Relaxed surfaces of IrSb (P63/mmc)

Miller indices refer to the conventional cell with roughly a = 4.0 Å, c = 5.6 Å. A slab's termination, or an adsorbate's site, needn't be the most stable one. Unless it was free, the lattice is the bulk crystal's, which may come from another functional.

A (10-10) slab with O2H added as an adsorbate (HIr12O2Sb12), relaxed in RPBE with the first 14 atoms held:
27
Lattice="4.0869 5.6207 0 -4.0869 5.6207 0 0 0 23.7583" pbc="T T F"
Sb 0 4.216 6.002
Sb 0 9.836 6.002
Ir -2.043 2.824 7.239
Ir 2.043 2.824 7.239
Ir -2.043 5.607 7.239
Ir 2.043 5.607 7.239
Sb 0 1.405 8.232
Sb 0 7.026 8.232
Sb -2.043 4.216 9.477
Sb 2.043 4.216 9.477
Ir 0 0 10.629
Ir 0 2.81 10.629
Ir 0 5.621 10.629
Ir 0 8.431 10.629
Sb -2.04 7.026 11.79
Sb 2.04 7.025 11.792
Sb 0.002 4.231 12.996
Sb 0 9.821 12.996
Ir -2.024 5.613 14.043
Ir -2.025 8.439 14.05
Ir 2.025 8.437 14.043
Ir 2.028 5.615 14.053
Sb 0.004 1.404 15.06
Sb -0.004 7.026 15.256
O -0.124 1.38 17.137
O -2.885 7.157 17.741
H 1.155 2.47 18.03

A (10-10) slab with O2H added as an adsorbate (HIr12O2Sb12), relaxed in RPBE with the first 14 atoms held:
27
Lattice="4.0869 5.6207 0 -4.0869 5.6207 0 0 0 23.7583" pbc="T T F"
Sb 0 4.216 6.002
Sb 0 9.836 6.002
Ir -2.043 2.824 7.239
Ir 2.043 2.824 7.239
Ir -2.043 5.607 7.239
Ir 2.043 5.607 7.239
Sb 0 1.405 8.232
Sb 0 7.026 8.232
Sb -2.043 4.216 9.477
Sb 2.043 4.216 9.477
Ir 0 0 10.629
Ir 0 2.81 10.629
Ir 0 5.621 10.629
Ir 0 8.431 10.629
Sb -2.042 7.006 11.839
Sb 2.044 7.045 11.841
Sb -0.053 9.836 12.936
Sb 0.015 4.213 13.042
Ir -2.141 5.623 14.109
Ir 2.093 5.625 14.104
Ir -1.991 8.424 14.105
Ir 1.943 8.428 14.116
Sb -0.007 1.525 15.334
Sb -0.009 6.904 15.336
O -2.119 4.215 15.787
H 0.055 9.844 16.206
O 0.86 9.831 16.776
